Relaxed surfaces of Cu2Mg8S9 (P-31m)

Miller indices refer to the conventional cell with roughly a = 6.4 Å, c = 9.1 Å. A slab's termination, or an adsorbate's site, needn't be the most stable one. Unless it was free, the lattice is the bulk crystal's, which may come from another functional.

A (2-1-12) slab (8 Cu, 32 Mg and 36 S atoms), relaxed in r2SCAN+rVV10:
76
Lattice="11.1016 0 0 0 11.1842 0 0 0 23.6599" pbc="T T F"
S 5.551 5.653 7.676
Cu 0 6.044 7.654
S 1.875 1.875 7.818
S 9.226 1.875 7.818
S 2.081 5.624 7.784
S 9.021 5.624 7.784
S 1.947 9.456 7.837
S 9.155 9.456 7.837
S 5.551 1.906 7.887
S 5.551 9.394 7.872
Mg 0 0.057 8.021
Mg 0 3.486 8.008
Mg 3.705 3.731 8.003
Mg 7.396 3.731 8.003
Mg 3.739 7.529 8.042
Mg 7.363 7.529 8.042
Mg 3.732 0.049 8.069
Mg 7.369 0.049 8.069
Cu 0 8.503 8.494
Cu 5.551 4.789 9.75
Mg 1.921 1.928 10.42
Mg 9.181 1.928 10.42
S 0 3.861 10.422
Mg 1.876 5.678 10.422
Mg 9.226 5.678 10.422
Mg 5.551 9.453 10.439
S 0 0.11 10.549
Mg 5.551 1.943 10.54
S 0 7.498 10.519
S 3.623 7.596 10.544
S 7.478 7.596 10.544
Mg 1.866 9.435 10.467
Mg 9.236 9.435 10.467
S 3.722 0.09 10.579
S 7.38 0.09 10.579
S 3.664 3.783 10.579
S 7.437 3.783 10.579
Cu 5.551 6.774 11.314
Cu 0 2.738 12.346
S 1.928 1.916 13.116
S 9.174 1.916 13.116
S 5.551 2.014 13.141
S 1.887 5.729 13.081
S 9.215 5.729 13.081
Mg 0 7.569 13.119
S 1.829 9.422 13.081
S 5.551 9.402 13.111
S 9.272 9.422 13.081
Mg 0 0.059 13.221
Mg 3.685 0.077 13.193
Mg 7.416 0.077 13.193
Mg 3.675 3.834 13.238
Mg 7.427 3.834 13.238
S 5.551 5.651 13.237
Mg 3.63 7.584 13.24
Mg 7.472 7.584 13.24
Cu 0 4.723 13.91
Cu 5.551 1.009 15.165
Mg 1.812 1.984 15.618
Mg 9.289 1.984 15.618
Mg 1.819 9.463 15.591
Mg 5.551 9.455 15.639
Mg 9.283 9.463 15.591
Mg 1.846 5.781 15.657
Mg 9.256 5.781 15.657
Mg 5.551 6.026 15.651
S 0 0.118 15.787
S 3.604 0.056 15.823
S 7.498 0.056 15.823
S 0 7.606 15.773
S 3.676 7.637 15.842
S 7.426 7.637 15.842
S 3.47 3.888 15.876
S 7.631 3.888 15.876
Cu 5.551 3.468 16.006
S 0 3.859 15.984

A (2-1-11) slab (8 Cu, 32 Mg and 36 S atoms), relaxed in r2SCAN+rVV10:
76
Lattice="11.1016 0 0 5.5508 9.7095 0 0 0 26.4206" pbc="T T F"
S 5.549 6.339 7.326
S 12.886 6.647 7.612
S 9.192 6.753 7.645
Mg 7.157 7.957 7.733
Cu 11.104 7.882 8.107
Mg 7.445 4.91 8.249
Mg 3.548 5.064 8.238
Mg 11.15 5.035 8.315
S 1.857 3.185 8.64
S 9.279 3.261 8.632
S 5.571 3.21 8.71
Mg 3.749 1.611 9.301
Mg 7.418 1.564 9.335
Mg 11.05 1.626 9.325
S 7.438 9.522 9.497
Cu 5.544 6.368 9.595
S 11.084 9.525 9.592
S 14.788 9.523 9.582
Mg 13.129 7.584 9.995
Mg 9.276 7.544 10.199
Cu 5.57 8.733 10.564
S 3.675 5.746 10.744
S 7.437 5.794 10.744
S 11.116 5.803 10.712
Mg 12.979 3.975 11.121
Mg 5.559 3.948 11.195
Mg 9.224 4.008 11.153
S 3.685 2.189 11.724
S 7.404 2.241 11.758
S 11.114 2.246 11.766
Mg 5.572 0.413 12.093
Mg 9.216 0.43 12.151
Mg 1.847 0.445 12.272
S 9.15 8.382 12.606
S 13.038 8.355 12.566
S 5.569 8.336 12.768
Cu 11.097 5.302 12.889
Mg 7.403 6.527 13.222
Mg 14.8 6.546 13.199
Cu 11.106 7.77 13.532
S 5.532 4.737 13.653
S 13.054 4.69 13.814
S 9.165 4.717 13.855
Mg 3.704 2.918 14.148
Mg 7.437 2.933 14.27
Mg 11.08 2.949 14.328
S 5.538 1.117 14.654
S 9.248 1.122 14.663
S 1.866 1.174 14.697
Mg 5.543 9.124 15.226
Mg 9.224 9.097 15.3
Mg 12.979 9.065 15.268
S 7.426 7.326 15.677
S 11.087 7.269 15.709
S 14.766 7.278 15.676
Cu 5.532 4.339 15.856
Mg 12.927 5.529 16.222
Mg 9.074 5.489 16.426
S 7.415 3.549 16.839
S 11.119 3.547 16.828
Cu 5.558 6.704 16.826
S 3.664 3.551 16.924
Mg 5.602 1.737 17.096
Mg 1.802 1.751 17.12
Mg 9.235 1.799 17.086
S 11.081 0.153 17.71
S 7.374 0.102 17.789
S 3.694 0.178 17.78
Mg 11.053 8.038 18.106
Mg 7.553 8.008 18.182
Mg 14.758 8.162 18.172
Cu 11.099 5.19 18.313
Mg 3.945 5.115 18.688
S 13.011 6.32 18.775
S 9.317 6.425 18.809
S 5.553 6.733 19.095
